Relaxed structures: R-3m GeSb2Te4(0001) on P63mc CdSe(10-10)

2 cells of GeSb2Te4(0001) on 1 of CdSe(10-10), with [1-210] along [1-210]; the film is strained by +1.6% and −4.5% in the plane and +1.7% along its normal. The learned potential PET-MAD placed the film on the substrate, for up to three pairs of terminations. DFT then relaxed up to 6 Å on each side of the interface, with the rest of the substrate held and the rest of the film rigid, and the same atoms of each slab alone.

The strained slab of R-3m GeSb2Te4(0001) alone (4 Ge, 8 Sb and 16 Te atoms), relaxed in r2SCAN+rVV10:
28
Lattice="4.3285 0 0 0 7.0487 0 0 0 38.4" pbc="T T F"
Te 4.319 1.186 6.752
Te 2.155 4.711 6.752
Sb 2.151 2.317 8.478
Sb 4.315 5.842 8.478
Te 4.319 3.408 10.498
Te 2.155 6.932 10.498
Ge 4.314 0.988 12.206
Ge 2.15 4.512 12.206
Te 2.154 2.145 13.917
Te 4.318 5.669 13.917
Sb 4.313 3.303 15.957
Sb 2.148 6.827 15.957
Te 4.319 0.92 17.68
Te 2.155 4.445 17.68
Te 2.155 2.238 20.713
Te 4.32 5.763 20.713
Sb 4.316 3.375 22.439
Sb 2.152 6.899 22.439
Te 4.319 1.011 24.484
Te 2.155 4.536 24.484
Ge 2.15 2.163 26.196
Ge 4.314 5.687 26.196
Te 4.318 3.261 27.874
Te 2.154 6.785 27.874
Sb 4.316 0.846 29.916
Sb 2.152 4.37 29.916
Te 2.154 1.971 31.639
Te 4.319 5.495 31.639
